Relaxed point defects in RbTlGaAlS4 (C2/c)

Each is one defect in a periodic cell, named by the atoms that it adds and removes. Nearby atoms may have rearranged, and its site needn't be the most stable one. Unless it was free, the lattice is the bulk crystal's, which may come from another functional.

S in place of one Rb atom (Al8Ga8Rb7S33Tl8, charge -3), loosely relaxed in r2SCAN:
64
Lattice="0 -10.4187 0 -10.4241 0 0.0218 2.6277 0 -15.231" pbc="T T T"
S -3.375 -8.472 -14.216
S 2.028 -3.417 -14.207
S -0.582 -5.981 -14.097
S -5.946 -0.644 -14.038
Rb 1.935 -8.492 -13.567
Rb -3.33 -3.232 -13.621
Tl -5.881 -5.863 -13.399
Tl -0.726 -0.673 -13.445
Al -4.593 -9.744 -12.781
Ga -2.02 -7.256 -12.798
Al 0.713 -4.631 -12.812
Ga -7.249 -2.04 -12.728
S -0.692 -3.366 -11.655
S -0.689 -8.595 -11.578
S -3.28 -5.836 -11.567
S -3.286 -0.677 -11.6
S 1.781 -0.71 -11.581
S -5.909 -8.44 -11.524
S -8.405 -5.9 -11.474
S -5.869 -3.296 -11.449
Al -1.979 -9.867 -10.232
Ga -4.524 -7.189 -10.229
Ga 0.566 -2.11 -10.239
Al -7.176 -4.57 -10.139
Tl -0.049 -6.509 -9.311
Tl -6.902 -10.325 -9.169
Rb -3.347 -3.404 -9.243
S -1.067 -1.122 -8.981
S -3.221 -8.52 -8.894
S 1.132 -8.947 -8.777
S -5.79 -5.837 -8.847
S -8.491 -3.304 -8.808
Tl -0.825 -9.169 -6.906
S -4.612 -1.971 -6.371
S -1.874 -4.502 -6.303
S -7.005 -9.668 -6.17
S 0.923 -6.742 -6.22
Rb 0.588 -1.92 -6.081
Rb -4.363 -7.394 -6.015
Tl -6.927 -4.389 -5.833
Ga -8.367 -8.298 -4.97
Ga -3.247 -3.195 -5.026
Al -0.556 -5.709 -4.908
Al -5.774 -0.66 -4.941
S -9.701 -9.744 -3.817
S -4.537 -4.622 -3.777
S -1.913 -7.049 -3.732
S -7.165 -1.957 -3.731
S -1.893 -1.945 -3.702
S -4.556 -9.777 -3.601
S -7.032 -7.06 -3.604
S -9.764 -4.429 -3.505
Ga -0.583 -8.424 -2.541
Ga -5.802 -3.255 -2.455
Al -8.452 -5.838 -2.363
Al -3.214 -0.677 -2.427
Tl -7.297 -9.57 -1.708
Tl -2.027 -4.424 -1.687
Rb -4.429 -7.188 -1.571
Rb -9.744 -1.831 -1.555
S -1.867 -9.771 -1.176
S -9.664 -7.236 -1.065
S -7.104 -4.556 -1.083
S -4.444 -2.033 -1.078

S in place of one Rb atom (Al8Ga8Rb7S33Tl8, charge +2, atomic moments summing to 0.7 μB), loosely relaxed in r2SCAN:
64
Lattice="0 -10.4187 0 -10.4241 0 0.0218 2.6277 0 -15.231" pbc="T T T"
S 2.006 -3.266 -14.07
S -5.767 -0.715 -14.118
S -3.266 -8.495 -14.032
S -0.694 -5.784 -13.899
Rb 1.724 -8.227 -13.764
Tl -6.12 -5.547 -13.66
Tl -0.942 -0.387 -13.686
Rb -3.169 -3.336 -13.636
Al -4.483 -9.893 -12.791
Ga -7.001 -2.038 -12.769
Al 0.692 -4.473 -12.655
Ga -1.993 -7.186 -12.61
S -6.009 -8.47 -11.651
S 1.995 -0.461 -11.637
S -0.566 -3.025 -11.499
S -3.42 -5.887 -11.436
S 1.944 -5.8 -11.35
S -5.751 -3.26 -11.391
S -3.299 -0.702 -11.385
S -0.641 -8.467 -11.313
S -7.342 -9.551 -10.471
Al -2.012 -9.775 -10.128
Al -7.157 -4.464 -10.106
Ga -4.611 -7.112 -10.014
Ga 0.646 -1.918 -9.99
Tl -0.324 -6.128 -9.31
Rb -3.115 -3.358 -9.216
S -3.483 -8.639 -8.773
S -5.94 -5.831 -8.761
S -8.225 -2.977 -8.757
S -0.703 -0.599 -8.768
Tl -5.525 -0.527 -8.65
S 0.579 -7.16 -6.512
S -7.183 -9.862 -6.413
S -1.943 -4.589 -6.42
S -4.803 -2.153 -6.416
Rb -4.581 -7.156 -5.99
Rb 0.614 -1.991 -6.02
Tl -1.759 -9.553 -5.783
Tl -7.242 -4.581 -5.74
Ga -8.503 -8.41 -5.157
Al -0.629 -5.874 -5.091
Ga -3.236 -3.277 -5.094
Al -5.901 -0.691 -5.023
S 0.653 -9.784 -3.859
S -4.572 -9.774 -3.829
S -7.154 -7.145 -3.831
S -1.986 -7.126 -3.796
S -4.585 -4.576 -3.795
S 0.638 -4.563 -3.782
S -1.95 -1.916 -3.841
S -7.237 -1.927 -3.724
Ga -0.629 -8.427 -2.526
Al -8.488 -5.89 -2.499
Ga -5.862 -3.217 -2.467
Al -3.296 -0.663 -2.535
Tl -7.288 -9.63 -1.834
Tl -2.111 -4.394 -1.819
Rb -4.546 -7.174 -1.562
Rb -9.814 -1.948 -1.609
S -1.958 -9.793 -1.236
S -7.155 -4.614 -1.175
S -9.669 -7.237 -1.13
S -4.475 -1.983 -1.124

S in place of one Rb atom (Al8Ga8Rb7S33Tl8, charge -2, atomic moments summing to 0.6 μB), relaxed in r2SCAN:
64
Lattice="0 -10.4187 0 -10.4241 0 0.0218 2.6277 0 -15.231" pbc="T T T"
S -3.357 -8.47 -14.179
S 2.025 -3.419 -14.187
S -0.58 -5.965 -14.085
S -5.928 -0.636 -14.062
Rb 1.955 -8.465 -13.609
Rb -3.304 -3.241 -13.642
Tl -0.705 -0.685 -13.477
Tl -5.879 -5.852 -13.394
Al -4.605 -9.742 -12.772
Ga -2.006 -7.233 -12.785
Al 0.718 -4.635 -12.788
Ga -7.218 -2.032 -12.755
S -0.672 -8.616 -11.584
S -0.694 -3.375 -11.614
S -3.324 -0.694 -11.572
S 1.814 -0.676 -11.616
S -5.912 -8.458 -11.479
S -3.267 -5.832 -11.539
S -5.853 -3.298 -11.471
S -8.419 -5.906 -11.432
Al -2.041 -9.833 -10.28
Ga 0.623 -2.105 -10.303
Ga -4.541 -7.168 -10.212
Al -7.167 -4.553 -10.145
Tl -0.162 -6.666 -9.299
Rb -3.311 -3.33 -9.239
Tl -6.818 -0.139 -9.169
S -0.925 -0.958 -9.034
S -3.194 -8.48 -8.89
S -5.789 -5.803 -8.839
S -8.452 -3.237 -8.825
S 0.905 -9.377 -8.406
Tl -1.186 -9.162 -6.472
S -4.596 -1.959 -6.397
S 0.861 -6.848 -6.277
S -1.868 -4.496 -6.346
S -6.949 -9.634 -6.214
Rb 0.639 -1.862 -6.117
Rb -4.446 -7.287 -6.015
Tl -6.984 -4.388 -5.764
Ga -8.351 -8.325 -4.99
Al -0.556 -5.705 -4.954
Ga -3.238 -3.193 -5.05
Al -5.741 -0.641 -4.967
S -9.709 -9.745 -3.839
S -1.906 -7.034 -3.752
S -4.533 -4.606 -3.789
S -7.149 -1.913 -3.742
S -1.874 -1.933 -3.745
S -4.521 -9.754 -3.635
S -7.034 -7.058 -3.641
S -9.717 -4.431 -3.6
Ga -0.577 -8.408 -2.544
Ga -5.794 -3.231 -2.472
Al -3.194 -0.669 -2.458
Al -8.442 -5.826 -2.395
Tl -7.247 -9.598 -1.721
Tl -2.041 -4.386 -1.712
Rb -4.432 -7.183 -1.572
Rb -9.74 -1.86 -1.57
S -1.856 -9.767 -1.191
S -9.657 -7.212 -1.092
S -7.105 -4.536 -1.111
S -4.421 -2.02 -1.098

S in place of one Ga atom (Al8Ga7Rb8S33Tl8, charge +3), relaxed in r2SCAN:
64
Lattice="0 -10.4187 0 -10.4241 0 0.0218 2.6277 0 -15.231" pbc="T T T"
S -3.298 -8.454 -14.077
S 1.928 -3.266 -14.117
S -0.621 -5.858 -14.031
S -5.831 -0.651 -13.997
Rb 1.935 -8.471 -13.635
Rb -3.256 -3.284 -13.638
Tl -5.797 -5.94 -13.337
Tl -0.572 -0.753 -13.343
Al -4.518 -9.755 -12.694
Ga -1.943 -7.202 -12.715
Al 0.7 -4.553 -12.732
Ga -7.181 -2.013 -12.711
S -5.865 -8.48 -11.419
S -0.613 -8.513 -11.427
S -8.442 -5.873 -11.424
S -3.209 -5.848 -11.381
S -5.821 -3.274 -11.394
S -0.648 -3.308 -11.411
S -3.254 -0.67 -11.401
S 1.957 -0.641 -11.443
Al -1.963 -9.761 -10.127
Ga -4.516 -7.208 -10.099
Al -7.176 -4.551 -10.124
Ga 0.691 -1.999 -10.117
Tl -0.662 -5.907 -9.57
Tl -5.887 -0.693 -9.587
Rb -8.443 -8.452 -9.269
Rb -3.227 -3.238 -9.205
S -5.879 -5.868 -8.805
S -0.631 -0.631 -8.814
S -3.201 -8.488 -8.731
S -8.413 -3.276 -8.727
S -1.906 -4.561 -6.432
S -4.627 -1.846 -6.432
S 0.8 -7.257 -6.288
S -7.321 -9.534 -6.197
Tl -2.204 -9.966 -6.114
Rb -4.513 -7.1 -6.086
Tl -6.91 -4.256 -6.129
Rb 0.581 -2.023 -6.091
Ga -3.249 -3.219 -5.092
S -8.519 -8.386 -4.965
Al -0.706 -5.768 -4.969
Al -5.811 -0.668 -4.911
S -9.673 -9.637 -3.889
S -2.013 -7.165 -3.867
S -4.554 -4.607 -3.864
S -4.552 -9.679 -3.774
S -7.286 -7.225 -3.836
S -9.749 -4.498 -3.792
S -7.252 -1.925 -3.813
S -1.9 -1.903 -3.826
Ga -5.842 -3.255 -2.589
Al -3.243 -0.642 -2.549
Ga -0.714 -8.282 -2.446
Al -8.606 -5.803 -2.431
Tl -2.095 -4.392 -1.578
Rb -4.523 -7.166 -1.525
Rb -9.743 -1.942 -1.518
Tl -6.863 -10.057 -1.312
S -1.824 -9.84 -1.269
S -7.056 -4.702 -1.283
S -4.552 -1.93 -1.205
S -9.76 -7.136 -1.091

S in place of one Ga atom (Al8Ga7Rb8S33Tl8, charge +1), relaxed in r2SCAN:
64
Lattice="0 -10.4187 0 -10.4241 0 0.0218 2.6277 0 -15.231" pbc="T T T"
S -3.279 -8.486 -14.082
S 1.935 -3.25 -14.118
S -0.616 -5.879 -14.039
S -5.807 -0.671 -13.99
Rb 2.005 -8.539 -13.609
Rb -3.219 -3.287 -13.643
Tl -5.774 -5.964 -13.335
Tl -0.566 -0.744 -13.346
Al 0.724 -4.573 -12.751
Al -4.489 -9.79 -12.679
Ga -1.93 -7.238 -12.726
Ga -7.143 -2.025 -12.688
S -5.795 -3.394 -11.487
S -3.141 -0.686 -11.466
S -5.825 -8.523 -11.383
S -0.563 -8.511 -11.428
S -8.438 -5.92 -11.445
S -3.181 -5.865 -11.401
S -0.617 -3.332 -11.426
S -8.417 -0.655 -11.386
Al -7.154 -4.59 -10.162
Al -1.915 -9.78 -10.141
Ga -4.472 -7.231 -10.103
Ga 0.73 -2.022 -10.126
Tl -0.656 -5.924 -9.563
Rb -3.208 -3.249 -9.26
Tl -5.828 -0.737 -9.254
Rb -8.435 -8.449 -9.146
S -5.832 -5.869 -8.833
S -8.402 -3.342 -8.753
S -0.614 -0.674 -8.83
S -3.125 -8.48 -8.742
S -6.904 -10.019 -6.801
S -4.436 -2.016 -6.453
S -1.89 -4.548 -6.43
S 0.654 -7.114 -6.187
Rb -4.766 -7.266 -6.064
Tl -6.796 -4.164 -6.11
Rb 0.713 -1.863 -6.075
Tl -2.222 -9.973 -5.998
Al -5.816 -0.669 -5.25
Ga -3.184 -3.272 -5.043
S -8.654 -8.264 -4.861
Al -0.748 -5.739 -4.948
S -4.598 -9.755 -3.854
S -7.183 -1.892 -3.899
S -2.131 -7.066 -3.817
S -4.561 -4.616 -3.821
S -1.891 -1.879 -3.779
S 0.581 -9.505 -3.75
S -7.44 -7.078 -3.675
S 0.541 -4.396 -3.733
Ga -5.861 -3.218 -2.608
Al -3.291 -0.631 -2.554
Ga -0.841 -8.228 -2.405
Al -8.701 -5.685 -2.359
Rb -4.655 -7.129 -1.559
Tl -1.96 -4.528 -1.592
Tl -6.797 -10.122 -1.549
Rb -9.768 -1.826 -1.536
S -2.009 -9.748 -1.2
S -7.151 -4.545 -1.224
S -4.594 -1.898 -1.194
S -10.009 -6.918 -1.02

S in place of one Al atom (Al7Ga8Rb8S33Tl8, charge +3), loosely relaxed in r2SCAN:
64
Lattice="0 -10.4187 0 -10.4241 0 0.0218 2.6277 0 -15.231" pbc="T T T"
S -3.305 -8.453 -14.08
S 1.965 -3.301 -14.095
S -0.634 -5.838 -14.006
S -5.826 -0.642 -13.989
Rb 1.98 -8.435 -13.621
Rb -3.264 -3.252 -13.56
Tl -0.612 -0.678 -13.282
Tl -5.815 -5.905 -13.197
Al -4.512 -9.746 -12.681
Ga -1.971 -7.2 -12.702
Al 0.697 -4.539 -12.698
Ga -7.174 -1.997 -12.694
S -5.855 -8.48 -11.387
S -0.607 -8.492 -11.424
S -8.45 -5.874 -11.392
S -3.24 -5.828 -11.401
S -5.82 -3.285 -11.396
S -0.642 -3.265 -11.412
S -3.237 -0.651 -11.385
S 1.974 -0.611 -11.44
Al -1.95 -9.738 -10.107
Ga -4.493 -7.199 -10.087
Al -7.177 -4.541 -10.112
Ga 0.7 -1.96 -10.119
Tl -0.659 -5.909 -9.492
Tl -5.857 -0.678 -9.494
Rb -8.419 -8.46 -9.2
Rb -3.189 -3.238 -9.18
S -5.853 -5.843 -8.803
S -0.626 -0.616 -8.803
S -3.171 -8.452 -8.711
S -8.414 -3.258 -8.731
S 0.66 -7.134 -6.492
S -4.548 -1.923 -6.395
S -7.067 -9.64 -6.344
S -1.796 -4.451 -6.334
Tl -6.844 -4.234 -6.263
Tl -2.087 -9.888 -6.052
Rb -4.603 -7.174 -6.063
Rb 0.63 -1.956 -6.081
Ga -8.601 -8.508 -5.151
Al -0.676 -5.976 -5.163
Al -5.841 -0.622 -5.052
Ga -3.228 -3.229 -5.026
S -7.26 -1.92 -3.856
S -9.711 -9.855 -3.759
S -2.028 -7.107 -3.828
S -4.541 -4.673 -3.82
S -4.588 -9.74 -3.723
S -7.275 -7.068 -3.667
S -9.698 -4.671 -3.718
S -1.913 -1.952 -3.694
Ga -5.802 -3.188 -2.753
Ga -0.765 -8.571 -2.741
S -8.532 -5.912 -2.586
Al -3.285 -0.661 -2.47
Tl -6.96 -10.003 -1.464
Rb -4.486 -7.212 -1.503
Tl -2.216 -4.317 -1.471
Rb -9.796 -1.909 -1.487
S -7.378 -4.709 -1.404
S -9.647 -7.003 -1.324
S -1.943 -9.734 -1.195
S -4.636 -2.016 -1.166

S in place of one Al atom (Al7Ga8Rb8S33Tl8, charge +1), loosely relaxed in r2SCAN:
64
Lattice="0 -10.4187 0 -10.4241 0 0.0218 2.6277 0 -15.231" pbc="T T T"
S -3.26 -8.422 -14.068
S 1.911 -3.17 -14.072
S -0.562 -5.821 -13.996
S -5.824 -0.552 -13.989
Rb 2.026 -8.348 -13.639
Tl -5.586 -5.868 -13.524
Rb -3.143 -3.074 -13.513
Tl -0.463 -0.681 -13.361
Al -4.489 -9.694 -12.666
Ga -1.921 -7.155 -12.71
Al 0.729 -4.498 -12.679
Ga -7.139 -1.928 -12.702
S -3.212 -5.76 -11.45
S -5.83 -8.424 -11.386
S -0.557 -8.433 -11.409
S -8.411 -5.812 -11.379
S -5.781 -3.24 -11.441
S -0.598 -3.22 -11.377
S -3.206 -0.579 -11.361
S -8.403 -0.546 -11.395
Al -1.908 -9.677 -10.102
Ga -4.472 -7.124 -10.12
Al -7.116 -4.487 -10.127
Ga 0.755 -1.917 -10.104
Tl -0.677 -5.914 -9.478
Tl -5.886 -0.707 -9.461
Rb -8.352 -8.382 -9.198
Rb -3.176 -3.184 -9.196
S -5.788 -5.769 -8.807
S -0.586 -0.574 -8.799
S -3.117 -8.346 -8.729
S -8.306 -3.164 -8.731
S 0.478 -7.336 -6.54
S -7.167 -9.814 -6.394
S -1.943 -4.544 -6.402
S -4.619 -1.993 -6.424
Rb 0.583 -2.11 -6.053
Tl -1.926 -9.737 -6.034
Rb -4.75 -7.239 -6.048
Tl -6.798 -4.198 -5.981
Ga -8.674 -8.645 -5.167
Al -0.814 -6.069 -5.219
Ga -3.289 -3.264 -5.032
Al -5.876 -0.701 -5.048
S 0.557 -10.002 -3.867
S -2.164 -7.272 -3.941
S -4.619 -9.758 -3.789
S 0.535 -4.842 -3.828
S -4.588 -4.62 -3.757
S -7.193 -2.001 -3.772
S -1.93 -1.972 -3.755
S -7.445 -7.254 -3.743
Ga -0.831 -8.636 -2.749
S -8.736 -6.102 -2.608
Al -3.27 -0.637 -2.528
Ga -5.842 -3.263 -2.368
Tl -6.878 -10.1 -1.558
Rb -4.649 -7.09 -1.537
Tl -2.326 -4.216 -1.535
Rb -9.626 -2.15 -1.514
S -9.925 -7.265 -1.412
S -2.002 -9.759 -1.199
S -4.483 -1.859 -1.107
S -6.933 -4.402 -0.868

S in place of one Al atom (Al7Ga8Rb8S33Tl8, charge +2, atomic moments summing to 0.6 μB), loosely relaxed in r2SCAN:
64
Lattice="0 -10.4187 0 -10.4241 0 0.0218 2.6277 0 -15.231" pbc="T T T"
S -3.274 -8.453 -14.08
S 1.943 -3.245 -14.088
S -0.6 -5.834 -14.008
S -5.821 -0.608 -13.997
Rb 1.984 -8.414 -13.625
Rb -3.206 -3.177 -13.526
Tl -5.77 -5.886 -13.281
Tl -0.56 -0.681 -13.318
Al -4.501 -9.727 -12.683
Ga -1.944 -7.186 -12.717
Al 0.711 -4.523 -12.697
Ga -7.156 -1.964 -12.707
S -5.839 -8.458 -11.389
S -0.59 -8.472 -11.418
S -8.433 -5.848 -11.39
S -3.227 -5.809 -11.429
S -5.806 -3.267 -11.418
S -0.618 -3.249 -11.398
S -8.431 -0.588 -11.412
S -3.227 -0.623 -11.378
Al -1.933 -9.721 -10.105
Ga -4.483 -7.167 -10.098
Al -7.151 -4.52 -10.116
Ga 0.726 -1.943 -10.111
Tl -0.685 -5.927 -9.483
Tl -5.88 -0.701 -9.476
Rb -8.395 -8.427 -9.2
Rb -3.179 -3.215 -9.189
S -5.822 -5.81 -8.806
S -0.61 -0.605 -8.801
S -3.146 -8.408 -8.724
S -8.361 -3.214 -8.735
S 0.552 -7.241 -6.516
S -7.115 -9.718 -6.383
S -1.872 -4.499 -6.376
S -4.571 -1.939 -6.426
Rb -4.682 -7.207 -6.052
Tl -6.773 -4.161 -6.149
Rb 0.601 -2.051 -6.066
Tl -1.919 -9.73 -6.039
Ga -8.642 -8.584 -5.162
Al -0.751 -6.017 -5.183
Al -5.847 -0.645 -5.063
Ga -3.259 -3.234 -5.041
S -2.103 -7.204 -3.89
S 0.608 -9.937 -3.844
S -4.596 -9.742 -3.755
S 0.617 -4.778 -3.757
S -4.564 -4.627 -3.799
S -7.216 -1.946 -3.834
S -7.384 -7.189 -3.694
S -1.918 -1.961 -3.728
Ga -0.795 -8.599 -2.723
S -8.667 -6.051 -2.586
Ga -5.821 -3.204 -2.561
Al -3.269 -0.644 -2.504
Tl -6.89 -10.073 -1.517
Rb -4.56 -7.148 -1.531
Tl -2.279 -4.254 -1.514
Rb -9.721 -1.995 -1.518
S -9.82 -7.185 -1.359
S -1.972 -9.759 -1.188
S -7.033 -4.411 -1.057
S -4.544 -1.921 -1.127

S in place of one Tl atom (Al8Ga8Rb8S33Tl7, charge +1), loosely relaxed in r2SCAN:
64
Lattice="0 -10.4187 0 -10.4241 0 0.0218 2.6277 0 -15.231" pbc="T T T"
S -3.311 -8.252 -14.093
S 2.058 -3.194 -14.101
S -0.513 -5.89 -14.048
S -5.887 -0.509 -14.033
Rb 1.834 -8.53 -13.84
Rb -3.422 -3.377 -13.69
Tl -0.512 -0.895 -13.566
Al -4.501 -9.631 -12.854
Al 0.779 -4.514 -12.872
Ga -1.912 -7.125 -12.679
Ga -7.109 -1.891 -12.658
S -6.455 -6.475 -12.473
S -0.559 -8.472 -11.451
S 1.975 -0.531 -11.457
S -5.867 -8.181 -11.425
S -8.174 -5.848 -11.425
S -0.49 -3.394 -11.424
S -3.398 -0.465 -11.389
S -3.087 -5.707 -11.333
S -5.729 -3.113 -11.33
Al -1.933 -9.694 -10.172
Ga 0.738 -1.935 -10.175
Ga -4.342 -6.995 -10.014
Al -6.982 -4.383 -10.027
Tl -0.866 -6.103 -9.187
Rb -3.069 -3.083 -9.22
Tl -6.079 -0.881 -9.155
Rb -8.459 -8.471 -9.126
S -0.649 -0.638 -8.886
S -3.107 -8.384 -8.725
S -5.77 -5.762 -8.749
S -8.364 -3.191 -8.744
S 0.613 -7.187 -6.501
S -1.946 -4.61 -6.46
S -4.613 -1.955 -6.522
S -7.154 -9.796 -6.411
Rb -4.61 -7.228 -5.995
Rb 0.603 -1.994 -6.047
Tl -1.941 -9.762 -5.746
Tl -7.132 -4.512 -5.727
Ga -3.302 -3.262 -5.169
Ga -8.507 -8.465 -5.108
Al -0.635 -5.907 -5.127
Al -5.844 -0.691 -5.1
S -1.99 -7.174 -3.854
S -4.557 -4.626 -3.855
S -1.955 -1.983 -3.85
S -4.562 -9.798 -3.816
S 0.645 -9.846 -3.848
S -7.163 -7.168 -3.813
S 0.633 -4.579 -3.839
S -7.188 -1.964 -3.837
Ga -0.633 -8.463 -2.555
Al -8.515 -5.902 -2.516
Ga -5.849 -3.268 -2.537
Al -3.303 -0.729 -2.54
Tl -2.035 -4.468 -1.89
Tl -7.361 -9.551 -1.801
Rb -4.515 -7.197 -1.621
Rb -9.692 -2.007 -1.619
S -1.968 -9.844 -1.269
S -7.177 -4.602 -1.251
S -9.722 -7.237 -1.163
S -4.492 -2.044 -1.147

Rb in place of one S atom (Al8Ga8Rb9S31Tl8, charge +1), relaxed in r2SCAN:
64
Lattice="0 -10.4187 0 -10.4241 0 0.0218 2.6277 0 -15.231" pbc="T T T"
S -3.389 -8.668 -14.099
S -0.736 -5.951 -14.137
S 2.025 -3.581 -14.084
Rb 1.79 -8.129 -14.043
Tl -1.082 -0.353 -13.787
Rb -3.24 -3.333 -13.657
S -6.373 -0.58 -13.584
Tl -5.971 -5.728 -13.433
Ga -2.112 -7.228 -12.823
Al 0.63 -4.742 -12.778
Al -4.677 -9.849 -12.611
Ga -7.53 -2.276 -12.338
S -0.706 -8.468 -11.564
S -0.679 -3.475 -11.497
S -8.427 -6.029 -11.408
S -3.202 -5.835 -11.438
S -5.791 -3.418 -11.384
S -3.256 -0.737 -11.426
S -5.748 -8.401 -11.284
Rb -8.426 -9.785 -11.233
Ga 1.015 -2.315 -10.507
Al -1.821 -9.874 -10.228
Al -7.066 -4.695 -10.09
Ga -4.32 -7.188 -10.039
Tl -0.54 -5.787 -9.48
Rb -3.196 -3.297 -9.203
S -0.22 -0.693 -9.216
Tl -5.356 -0.302 -9.045
S -8.477 -3.574 -8.768
S -3.064 -8.634 -8.746
Rb -8.134 -7.889 -8.67
S -5.644 -5.849 -8.727
S -4.62 -1.994 -6.463
S -7.184 -9.829 -6.367
S 0.435 -7.291 -6.367
S -1.957 -4.596 -6.4
Rb 0.602 -2.01 -6.17
Rb -4.486 -7.198 -5.975
Tl -6.993 -4.374 -5.83
Tl -1.803 -9.657 -5.74
Ga -3.254 -3.239 -5.095
Al -5.845 -0.697 -5.068
Ga -8.531 -8.478 -5.049
Al -0.669 -5.86 -5.032
S -7.137 -7.148 -3.862
S 0.646 -9.892 -3.794
S -4.565 -9.783 -3.807
S -4.557 -4.594 -3.8
S 0.648 -4.53 -3.814
S -7.216 -1.95 -3.809
S -1.913 -1.956 -3.79
S -2.006 -7.135 -3.735
Al -8.465 -5.862 -2.567
Ga -0.616 -8.465 -2.54
Ga -5.864 -3.241 -2.515
Al -3.285 -0.697 -2.537
Tl -7.302 -9.652 -1.864
Tl -2.057 -4.44 -1.778
Rb -4.635 -7.205 -1.627
Rb -9.729 -1.986 -1.423
S -1.969 -9.812 -1.236
S -9.602 -7.259 -1.218
S -7.17 -4.592 -1.212
S -4.518 -1.987 -1.148

Rb in place of one S atom (Al8Ga8Rb9S31Tl8, charge +3), relaxed in r2SCAN:
64
Lattice="0 -10.4187 0 -10.4241 0 0.0218 2.6277 0 -15.231" pbc="T T T"
S -5.868 -0.7 -14.061
S -3.218 -8.568 -14.021
S -0.641 -5.858 -13.973
S 1.762 -3.103 -14.046
Tl -0.997 -0.354 -13.953
Rb 1.828 -8.152 -13.847
Tl -5.484 -6.24 -13.715
Rb -3.101 -3.366 -13.675
Ga -6.727 -2.548 -13.191
Al -4.516 -9.879 -12.669
Al 0.678 -4.582 -12.65
Ga -1.886 -7.249 -12.644
S -5.953 -8.592 -11.5
Rb 1.954 -0.444 -11.465
S -3.248 -5.923 -11.415
S 1.963 -5.89 -11.421
S -5.782 -3.271 -11.389
S -0.699 -3.26 -11.423
S -3.236 -0.783 -11.416
S -0.534 -8.587 -11.343
Al -1.963 -9.874 -10.163
Ga -4.601 -7.261 -10.185
Al -7.164 -4.594 -10.171
Ga 0.26 -2.537 -9.628
Rb -3.382 -3.372 -9.156
Tl -0.985 -6.232 -9.147
Rb -8.319 -8.184 -8.998
S -5.849 -5.877 -8.85
Tl -5.499 -0.363 -8.891
S -3.265 -8.575 -8.81
S -8.244 -3.126 -8.765
S -0.586 -0.674 -8.776
S 0.581 -7.132 -6.467
S -4.628 -1.931 -6.464
S -7.161 -9.753 -6.383
S -1.91 -4.518 -6.434
Rb -4.542 -7.133 -6.004
Rb 0.7 -1.922 -5.945
Tl -1.892 -9.68 -5.708
Tl -7.116 -4.493 -5.715
Ga -8.493 -8.379 -5.082
Al -0.626 -5.824 -5.087
Ga -3.26 -3.195 -5.118
Al -5.84 -0.63 -5.064
S -9.758 -9.761 -3.789
S -4.551 -9.723 -3.799
S -7.129 -7.083 -3.815
S -1.976 -7.075 -3.786
S -9.762 -4.505 -3.79
S -4.546 -4.54 -3.8
S -7.176 -1.885 -3.764
S -1.928 -1.891 -3.829
Ga -0.608 -8.38 -2.53
Al -8.474 -5.825 -2.516
Ga -5.838 -3.197 -2.491
Al -3.262 -0.63 -2.533
Tl -7.217 -9.672 -1.888
Tl -1.992 -4.478 -1.881
Rb -4.559 -7.13 -1.598
Rb -9.804 -1.923 -1.649
S -1.939 -9.747 -1.222
S -7.187 -4.521 -1.173
S -9.677 -7.14 -1.141
S -4.469 -1.94 -1.139

Rb in place of one S atom (Al8Ga8Rb9S31Tl8, charge -1), relaxed in r2SCAN:
64
Lattice="0 -10.4187 0 -10.4241 0 0.0218 2.6277 0 -15.231" pbc="T T T"
S -0.377 -6.19 -14.154
S 1.868 -3.4 -14.185
S -5.72 -0.592 -14.216
S -3.04 -8.708 -14.147
Rb 2.145 -8.515 -13.723
Rb -3.379 -3.162 -13.677
Tl -6.247 -5.256 -13.582
Tl -0.259 -0.961 -13.425
Al -4.46 -9.833 -12.835
Ga -1.8 -7.376 -12.836
Al 0.7 -4.726 -12.818
Ga -7.731 -1.508 -12.636
S -3.129 -5.957 -11.66
S -0.773 -3.628 -11.57
S -5.817 -8.61 -11.451
S -8.276 -5.873 -11.454
S -3.165 -0.675 -11.453
S -0.469 -8.59 -11.375
S -6.064 -2.861 -11.431
Ga 0.798 -2.238 -10.4
Ga -4.438 -7.192 -10.324
Al -7.09 -4.362 -10.178
Al -1.858 -9.846 -10.111
Rb -8.424 -9.888 -9.697
Tl -0.785 -5.993 -9.63
Rb -3.138 -3.285 -9.308
Tl -5.144 -0.375 -9.308
S -5.458 -5.585 -9.052
S -3.162 -8.45 -8.856
S -0.824 -0.852 -8.768
S -8.529 -3.674 -8.611
Rb -8.039 -6.975 -8.275
S -4.65 -2.036 -6.478
S -7.259 -9.821 -6.435
S -2.021 -4.664 -6.404
S 0.192 -7.535 -6.328
Rb -4.503 -7.182 -6.054
Rb 0.553 -2.109 -6.085
Tl -1.942 -9.866 -5.9
Tl -6.9 -4.282 -5.893
Ga -3.291 -3.28 -5.095
Al -5.885 -0.685 -5.121
Ga -8.623 -8.577 -5.019
Al -0.771 -5.967 -5.028
S -7.211 -7.155 -3.975
S -4.58 -9.806 -3.862
S 0.597 -4.621 -3.884
S -7.227 -1.992 -3.878
S -4.573 -4.648 -3.809
S -1.955 -1.985 -3.807
S 0.6 -9.951 -3.714
S -2.088 -7.157 -3.655
Al -8.509 -5.926 -2.613
Ga -5.867 -3.26 -2.555
Ga -0.684 -8.509 -2.497
Al -3.318 -0.704 -2.541
Tl -2.107 -4.511 -1.678
Rb -4.681 -7.238 -1.634
Rb -9.746 -2.098 -1.565
Tl -7.366 -9.644 -1.467
S -7.197 -4.626 -1.287
S -2.015 -9.852 -1.191
S -9.675 -7.24 -1.187
S -4.555 -2.008 -1.177
